Relaxed structures: C2/m As2Te3(001) on Pnma MoO3(100)

2 cells of As2Te3(001) on 4 of MoO3(100), with [010] along [001]; the film is strained by +0.6% and −3.0% in the plane and +2.0% along its normal. The learned potential PET-MAD placed the film on the substrate, for up to three pairs of terminations. DFT then relaxed up to 6 Å on each side of the interface, with the rest of the substrate held and the rest of the film rigid, and the same atoms of each slab alone.

The interface (24 As, 24 Mo, 72 O and 36 Te atoms), relaxed in r2SCAN+rVV10:
156
Lattice="0 3.9015 0 -14.7475 0 0 0 0 64" pbc="T T F"
O -13.828 0.112 6.532
O -10.141 0.112 6.532
O -6.455 0.112 6.532
O -2.768 0.112 6.532
Mo -13.828 0.282 8.188
Mo -10.141 0.282 8.188
Mo -6.454 0.282 8.188
Mo -2.768 0.282 8.188
O -13.829 2.015 8.405
O -10.143 2.015 8.405
O -6.456 2.015 8.405
O -2.769 2.015 8.405
O -11.986 3.886 8.729
O -8.299 3.886 8.729
O -4.612 3.886 8.729
O -0.925 3.886 8.729
O -13.83 0.001 10.566
O -10.143 0.001 10.566
O -6.456 0.001 10.566
O -2.769 0.001 10.566
O -11.987 1.88 10.866
O -8.3 1.88 10.866
O -4.614 1.88 10.866
O -0.927 1.88 10.866
Mo -11.983 3.609 11.094
Mo -8.297 3.609 11.094
Mo -4.61 3.609 11.094
Mo -0.923 3.609 11.094
O -11.982 3.767 12.759
O -8.296 3.767 12.759
O -4.609 3.767 12.759
O -0.922 3.767 12.759
O -13.826 1.817 13.354
O -10.139 1.817 13.354
O -6.452 1.817 13.354
O -2.765 1.817 13.354
Mo -13.826 1.651 15.02
Mo -10.139 1.651 15.02
Mo -6.452 1.651 15.02
Mo -2.765 1.651 15.02
O -13.826 3.819 15.242
O -10.139 3.819 15.242
O -6.452 3.819 15.242
O -2.765 3.819 15.242
O -11.982 1.95 15.55
O -8.296 1.95 15.55
O -4.609 1.95 15.55
O -0.922 1.95 15.55
O -13.826 1.951 17.37
O -10.139 1.951 17.37
O -6.452 1.951 17.37
O -2.765 1.951 17.37
O -11.982 0.082 17.678
O -8.296 0.082 17.678
O -4.609 0.082 17.678
O -0.922 0.082 17.678
Mo -11.982 2.25 17.901
Mo -8.296 2.25 17.901
Mo -4.609 2.25 17.901
Mo -0.922 2.25 17.901
O -11.982 2.085 19.567
O -8.296 2.085 19.567
O -4.609 2.085 19.567
O -0.922 2.085 19.567
O -13.826 0.134 20.162
O -10.139 0.134 20.162
O -6.452 0.134 20.162
O -2.765 0.134 20.162
Mo -13.823 0.307 21.823
Mo -10.141 0.299 21.823
Mo -6.453 0.297 21.823
Mo -2.772 0.307 21.823
O -13.827 2.039 22.041
O -10.138 2.029 22.043
O -6.456 2.027 22.045
O -2.77 2.038 22.041
O -11.983 0.014 22.357
O -4.613 0.008 22.356
O -0.924 0.032 22.373
O -8.296 3.894 22.358
O -13.816 3.897 24.177
O -10.131 3.868 24.164
O -6.462 3.863 24.178
O -2.785 3.895 24.169
O -8.296 1.825 24.49
O -11.97 1.895 24.535
O -4.628 1.877 24.532
O -0.928 1.947 24.536
Mo -8.302 3.566 24.683
Mo -4.609 3.635 24.727
Mo -11.984 3.659 24.727
Mo -0.927 3.721 24.699
O -0.92 0.016 26.377
O -8.31 3.688 26.368
O -11.98 3.809 26.401
O -4.588 3.779 26.402
As -6.819 1.091 28.341
As -14.189 2.638 28.352
Te -9.277 1.056 29.263
Te -1.901 2.674 29.269
Te -13.146 0.699 29.868
Te -5.773 3.028 29.855
As -1.059 0.799 31.196
As -8.433 2.939 31.191
Te -3.53 0.887 32.357
Te -10.902 2.849 32.356
Te -7.364 1.007 32.977
Te -14.737 2.726 32.983
As -9.844 0.903 34.084
As -2.471 2.854 34.084
Te -12.536 0.841 35.543
Te -5.162 2.792 35.543
Te -1.619 0.878 36.063
Te -8.992 2.829 36.063
As -4.062 0.858 37.069
As -11.436 2.808 37.069
As -7.55 0.924 38.406
As -0.177 2.874 38.406
Te -9.994 0.903 39.422
Te -2.62 2.854 39.422
Te -13.81 0.939 39.923
Te -6.436 2.89 39.923
As -1.754 0.888 41.394
As -9.127 2.839 41.394
Te -4.278 0.872 42.48
Te -11.652 2.823 42.48
Te -8.133 0.911 43.187
Te -0.76 2.862 43.187
As -10.659 0.903 44.272
As -3.286 2.854 44.272
Te -13.351 0.841 45.73
Te -5.977 2.792 45.73
Te -2.433 0.878 46.251
Te -9.807 2.829 46.251
As -4.877 0.858 47.257
As -12.251 2.808 47.257
As -8.365 0.924 48.594
As -0.992 2.874 48.594
Te -10.809 0.903 49.609
Te -3.435 2.854 49.609
Te -14.624 0.939 50.111
Te -7.251 2.89 50.111
As -2.569 0.888 51.582
As -9.942 2.839 51.582
Te -5.06 0.891 52.689
Te -12.434 2.842 52.689
Te -8.928 0.894 53.383
Te -1.554 2.845 53.383
As -11.416 0.893 54.492
As -4.042 2.843 54.492
Te -14.152 0.886 55.889
Te -6.778 2.837 55.889
Te -3.236 0.897 56.485
Te -10.61 2.847 56.485
As -5.688 0.886 57.357
As -13.061 2.836 57.357

The strained slab of C2/m As2Te3(001) alone (24 As and 36 Te atoms), relaxed in r2SCAN+rVV10:
60
Lattice="0 3.9015 0 -14.7475 0 0 0 0 43.2" pbc="T T F"
As -6.824 0.894 7.14
As -14.201 2.845 7.138
Te -9.288 0.89 7.964
Te -1.917 2.842 7.963
Te -13.147 0.894 8.646
Te -5.771 2.845 8.649
As -1.113 0.898 9.943
As -8.486 2.846 9.945
Te -3.562 0.897 11.096
Te -10.936 2.847 11.096
Te -7.419 0.891 11.701
Te -0.047 2.845 11.699
As -9.891 0.907 12.851
As -2.517 2.858 12.851
Te -12.583 0.845 14.309
Te -5.209 2.796 14.309
Te -1.665 0.882 14.829
Te -9.039 2.833 14.829
As -4.109 0.861 15.835
As -11.483 2.812 15.835
As -7.597 0.927 17.172
As -0.223 2.878 17.172
Te -10.04 0.907 18.188
Te -2.667 2.858 18.188
Te -13.856 0.943 18.689
Te -6.482 2.894 18.689
As -1.8 0.892 20.161
As -9.174 2.843 20.161
Te -4.325 0.876 21.246
Te -11.698 2.826 21.246
Te -8.18 0.915 21.954
Te -0.806 2.866 21.954
As -10.706 0.907 23.038
As -3.332 2.858 23.038
Te -13.398 0.845 24.497
Te -6.024 2.796 24.497
Te -2.48 0.882 25.017
Te -9.854 2.833 25.017
As -4.924 0.861 26.023
As -12.298 2.812 26.023
As -8.412 0.927 27.36
As -1.038 2.878 27.36
Te -10.855 0.907 28.376
Te -3.482 2.858 28.376
Te -14.671 0.943 28.877
Te -7.297 2.894 28.877
As -2.615 0.892 30.348
As -9.989 2.843 30.348
Te -5.107 0.895 31.456
Te -12.481 2.846 31.456
Te -8.975 0.898 32.15
Te -1.601 2.849 32.15
As -11.462 0.896 33.258
As -4.089 2.847 33.258
Te -14.199 0.89 34.655
Te -6.825 2.841 34.655
Te -3.283 0.9 35.251
Te -10.657 2.851 35.251
As -5.734 0.889 36.123
As -13.108 2.84 36.123
